Relaxed surfaces of Ta3O7F (Cmm2)

Miller indices refer to the conventional cell with roughly a = 6.4 Å, b = 10.7 Å, c = 3.9 Å. A slab's termination, or an adsorbate's site, needn't be the most stable one. Unless it was free, the lattice is the bulk crystal's, which may come from another functional.

A (100) slab (4 F, 28 O and 12 Ta atoms), relaxed in r2SCAN:
44
Lattice="3.854 0 0 0 10.6957 0 0 0 27.0217" pbc="T T F"
O 0 1.691 7.488
O 0 9.005 7.488
F 3.854 5.348 8.382
Ta 0 0 8.456
O 1.927 3.424 8.527
O 1.927 7.272 8.527
O 1.929 0 8.614
Ta 3.853 3.158 8.733
Ta 3.853 7.538 8.733
O 0.002 1.543 9.923
O 0.002 9.153 9.923
O 3.853 3.779 10.661
O 3.853 6.917 10.661
O 1.886 5.348 11.847
F 0.002 0 11.921
O 1.932 1.995 11.923
Ta 0.039 2.099 11.891
Ta 3.731 5.348 11.92
Ta 0.039 8.596 11.891
O 1.932 8.701 11.923
O 3.853 3.789 13.127
O 3.853 6.906 13.127
O 3.853 1.558 13.895
O 3.853 9.137 13.895
Ta 3.731 0 15.102
Ta 0.039 3.249 15.131
O 1.932 3.353 15.098
F 0.002 5.348 15.101
O 1.932 7.343 15.098
Ta 0.039 7.447 15.131
O 1.886 0 15.175
O 3.853 1.569 16.361
O 3.853 9.127 16.361
O 0.002 3.805 17.098
O 0.002 6.89 17.098
Ta 3.853 2.19 18.289
Ta 3.853 8.506 18.289
O 1.929 5.348 18.408
O 1.927 1.924 18.495
O 1.927 8.772 18.495
F 3.854 0 18.639
Ta 0 5.348 18.565
O 0 3.657 19.533
O 0 7.039 19.533

A (110) slab (4 F, 28 O and 12 Ta atoms), relaxed in r2SCAN:
44
Lattice="6.2421 0 0 0 7.7081 0 0 0 25.9323" pbc="T T F"
F 2.547 3.872 6.846
O 5.371 3.847 8.215
O 3.369 1.817 8.338
O 5.562 0.02 8.434
O 3.385 5.88 8.355
Ta 3.474 3.794 8.462
Ta 3.723 7.672 8.839
O 1.973 3.842 9.804
O 2.078 0.005 10.044
Ta 6.184 3.95 9.966
O 0.075 5.797 10.118
Ta 0.151 0.102 10.2
O 0.07 1.966 10.166
O 4.263 3.861 10.436
O 4.391 7.686 10.653
Ta 2.736 3.817 11.797
O 2.869 1.923 11.912
O 0.694 3.865 11.946
O 2.865 5.774 11.934
O 0.727 7.696 12.139
Ta 2.791 7.67 12.067
F 4.582 3.853 12.86
F 4.581 7.707 13.072
O 2.194 3.842 13.793
Ta 0.131 3.816 13.865
O 2.227 0.011 13.987
O 0.056 1.92 13.999
O 0.053 5.777 14.021
Ta 0.185 7.671 14.136
O 4.772 3.832 15.279
O 4.9 0.007 15.497
Ta 2.771 3.956 15.732
O 2.847 1.943 15.814
O 2.852 5.82 15.767
O 0.843 3.859 15.888
Ta 2.979 0.096 15.966
O 0.949 7.696 16.129
Ta 5.44 3.818 17.093
O 3.601 3.874 17.498
Ta 5.689 7.648 17.471
O 5.779 2.026 17.578
O 5.794 5.671 17.595
O 3.792 7.701 17.717
F 0.374 0.018 19.086

A (310) slab (5 F, 35 O and 15 Ta atoms), relaxed in r2SCAN with the first 24 atoms held:
55
Lattice="3.854 0 0 0 16.3634 0 0 0 26.3475" pbc="T T F"
O 1.887 10.487 11.07
Ta 3.728 10.487 11.07
O 0.003 3.32 11.658
Ta 0.046 13.654 11.705
O 1.936 13.78 11.73
O 0.003 8.712 11.97
F 0.005 15.73 12.122
O 0.003 6.384 12.273
O 1.936 1.316 12.513
Ta 0.046 1.443 12.538
O 0.003 11.776 12.585
O 1.887 4.61 13.174
Ta 3.728 4.61 13.174
Ta 0.046 7.777 13.809
O 1.936 7.904 13.835
O 0.003 13.807 13.763
O 0.003 2.836 14.074
F 0.005 9.853 14.226
O 0.003 0.508 14.377
O 1.936 11.803 14.617
Ta 0.046 11.929 14.642
O 0.003 5.9 14.689
O 1.887 15.097 15.278
Ta 3.728 15.097 15.278
O 3.854 15.103 7.436
O 3.853 2.064 8.083
O 1.926 13.094 8.114
Ta 0.003 13.528 8.451
Ta 3.847 0.271 8.723
O 1.927 0.128 8.79
O 1.929 3.448 9.514
O 3.835 9.08 9.61
Ta 0.006 3.203 9.667
F 3.854 5.294 9.675
O 0.007 14.738 9.883
O 3.848 12.29 10.101
O 1.926 7.136 10.222
O 0.006 1.32 10.438
Ta 0.007 7.403 10.485
O 0.004 7.916 15.825
Ta 0.008 1.832 15.92
O 1.925 2.049 16.073
O 3.854 13.326 16.166
O 0.004 10.883 16.391
O 3.833 0.143 16.734
F 3.852 3.801 16.682
Ta 0.004 6.146 16.747
O 1.929 5.777 16.821
O 1.926 9.114 17.442
Ta 3.843 9.222 17.54
O 1.93 12.406 17.876
Ta 0.013 12.266 18.008
O 0.001 7.301 18.195
O 0.002 10.568 18.897
F 3.853 13.593 19.321
